Relaxed structures: CoNiAs

Films of CoNiAs with (010) faces were cut to different thicknesses. Each has the bulk's composition, and bare surfaces. Indices refer to the conventional cell of the ordered crystal (Pnma). The in-plane lattice was held at the bulk's, and all atoms relaxed.

CoNiAs (Pnma), relaxed in r2SCAN+rVV10:
{"group": "Pnma", "cell": {"a": 6.034, "b": 3.482, "c": 6.774}, "sites": [["As", "4c", 0.2414, 0.75, 0.1265], ["Co", "4c", 0.1365, 0.25, 0.9333], ["Ni", "4c", 0.036, 0.25, 0.3394]]}

The (010) surface of CoNiAs (Pnma), 3.5 Å film, spin-polarized, relaxed in r2SCAN:
12
Lattice="6.7834 0 0 0 6.0643 0 0 0 14.745" pbc="T T F"
As 4.088 1.472 6.195
As 6.087 4.504 6.195
Co 6.472 0.812 6.558
Co 3.703 3.844 6.558
Ni 2.204 0.268 7.084
Ni 1.188 3.3 7.084
Ni 5.595 2.764 7.661
Ni 4.58 5.796 7.661
Co 3.08 2.22 8.187
Co 0.312 5.252 8.187
As 0.697 1.56 8.55
As 2.695 4.592 8.55

The (010) surface of CoNiAs (Pnma), 3.5 Å film, spin-polarized, relaxed in PBEsol:
12
Lattice="6.7982 0 0 0 5.9674 0 0 0 14.745" pbc="T T F"
As 4.15 1.494 6.236
As 6.047 4.477 6.236
Co 6.439 0.821 6.612
Co 3.758 3.805 6.612
Ni 2.227 0.227 6.982
Ni 1.172 3.21 6.982
Ni 5.627 2.757 7.763
Ni 4.571 5.741 7.763
Co 3.04 2.162 8.133
Co 0.359 5.146 8.133
As 0.751 1.49 8.509
As 2.648 4.474 8.509

The (010) surface of CoNiAs (Pnma), 3.5 Å film, spin-polarized, relaxed in r2SCAN+rVV10:
12
Lattice="6.7733 0 0 0 6.0359 0 0 0 14.745" pbc="T T F"
As 4.088 1.465 6.187
As 6.072 4.483 6.187
Co 6.469 0.817 6.562
Co 3.691 3.835 6.562
Ni 2.199 0.256 7.07
Ni 1.188 3.274 7.07
Ni 5.586 2.762 7.675
Ni 4.574 5.78 7.675
Co 3.082 2.201 8.183
Co 0.305 5.219 8.183
As 0.701 1.553 8.558
As 2.686 4.571 8.558

The (010) surface of CoNiAs (Pnma), 5.2 Å film, relaxed in r2SCAN:
18
Lattice="6.7834 0 0 0 6.0643 0 0 0 16.49" pbc="T T F"
As 4.167 1.584 6.339
As 6.008 4.616 6.339
Co 6.235 0.794 6.592
Co 3.94 3.826 6.592
Ni 2.36 0.26 6.87
Ni 1.032 3.292 6.87
As 0.814 1.455 8.245
Co 3.007 2.215 8.245
Ni 5.54 2.772 8.245
As 2.578 4.487 8.245
Co 0.385 5.247 8.245
Ni 4.635 5.804 8.245
Ni 2.36 0.26 9.62
Ni 1.032 3.292 9.62
Co 6.235 0.794 9.898
Co 3.94 3.826 9.898
As 4.167 1.584 10.151
As 6.008 4.616 10.151

The (010) surface of CoNiAs (Pnma), 5.2 Å film, relaxed in PBEsol:
18
Lattice="6.7982 0 0 0 5.9674 0 0 0 16.49" pbc="T T F"
As 4.181 1.535 6.342
As 6.016 4.519 6.342
Co 6.277 0.799 6.586
Co 3.921 3.782 6.586
Ni 2.32 0.243 6.822
Ni 1.079 3.227 6.822
As 0.829 1.437 8.245
Co 3.034 2.152 8.245
Ni 5.582 2.788 8.245
As 2.57 4.421 8.245
Co 0.365 5.136 8.245
Ni 4.615 5.771 8.245
Ni 2.32 0.243 9.668
Ni 1.079 3.227 9.668
Co 6.277 0.799 9.904
Co 3.921 3.782 9.904
As 4.181 1.535 10.148
As 6.016 4.519 10.148

The (010) surface of CoNiAs (Pnma), 5.2 Å film, relaxed in r2SCAN+rVV10:
18
Lattice="6.7733 0 0 0 6.0359 0 0 0 16.49" pbc="T T F"
As 4.161 1.568 6.34
As 5.999 4.586 6.34
Co 6.235 0.792 6.589
Co 3.925 3.81 6.589
Ni 2.337 0.257 6.857
Ni 1.049 3.275 6.857
As 0.813 1.453 8.245
Co 3.008 2.197 8.245
Ni 5.542 2.778 8.245
As 2.574 4.471 8.245
Co 0.379 5.215 8.245
Ni 4.618 5.796 8.245
Ni 2.337 0.257 9.633
Ni 1.049 3.275 9.633
Co 6.235 0.792 9.901
Co 3.925 3.81 9.901
As 4.161 1.568 10.15
As 5.999 4.586 10.15

The (010) surface of CoNiAs (Pnma), 7.0 Å film, relaxed in r2SCAN:
24
Lattice="6.7834 0 0 0 6.0643 0 0 0 18.235" pbc="T T F"
As 4.163 1.533 6.366
As 6.012 4.565 6.366
Co 6.242 0.744 6.553
Co 3.933 3.776 6.553
Ni 2.32 0.243 6.831
Ni 1.072 3.275 6.831
As 0.823 1.456 8.213
Ni 5.579 2.744 8.186
As 2.569 4.488 8.213
Ni 4.596 5.776 8.186
Co 2.962 2.192 8.258
Co 0.43 5.224 8.258
Ni 2.187 0.288 10.049
Co 6.353 0.841 9.977
As 4.215 1.576 10.022
Ni 1.204 3.32 10.049
Co 3.822 3.873 9.977
As 5.96 4.608 10.022
Ni 5.712 2.789 11.404
Ni 4.463 5.822 11.404
Co 2.85 2.288 11.682
Co 0.541 5.32 11.682
As 0.772 1.5 11.869
As 2.62 4.532 11.869

The (010) surface of CoNiAs (Pnma), 7.0 Å film, relaxed in PBEsol:
24
Lattice="6.7982 0 0 0 5.9674 0 0 0 18.235" pbc="T T F"
As 4.18 1.514 6.36
As 6.017 4.498 6.36
Co 6.286 0.776 6.554
Co 3.912 3.759 6.554
Ni 2.3 0.238 6.793
Ni 1.099 3.222 6.793
As 0.836 1.448 8.229
Ni 5.607 2.755 8.195
As 2.564 4.431 8.229
Ni 4.591 5.739 8.195
Co 2.983 2.146 8.251
Co 0.417 5.129 8.251
Ni 2.207 0.228 10.04
Co 6.382 0.838 9.984
As 4.235 1.536 10.006
Ni 1.192 3.212 10.04
Co 3.816 3.822 9.984
As 5.963 4.52 10.006
Ni 5.699 2.746 11.442
Ni 4.498 5.729 11.442
Co 2.887 2.208 11.681
Co 0.512 5.192 11.681
As 0.781 1.469 11.875
As 2.618 4.453 11.875

The (010) surface of CoNiAs (Pnma), 7.0 Å film, relaxed in r2SCAN+rVV10:
24
Lattice="6.7733 0 0 0 6.0359 0 0 0 18.235" pbc="T T F"
As 4.158 1.531 6.364
As 6.002 4.549 6.364
Co 6.242 0.755 6.557
Co 3.918 3.773 6.557
Ni 2.307 0.246 6.822
Ni 1.08 3.264 6.822
As 0.824 1.459 8.222
Ni 5.577 2.752 8.191
As 2.562 4.477 8.222
Ni 4.583 5.77 8.191
Co 2.961 2.182 8.257
Co 0.425 5.2 8.257
Ni 2.19 0.266 10.044
Co 6.348 0.836 9.978
As 4.211 1.559 10.013
Ni 1.196 3.284 10.044
Co 3.812 3.854 9.978
As 5.949 4.577 10.013
Ni 5.693 2.772 11.413
Ni 4.467 5.79 11.413
Co 2.856 2.263 11.678
Co 0.531 5.281 11.678
As 0.771 1.487 11.871
As 2.616 4.505 11.871
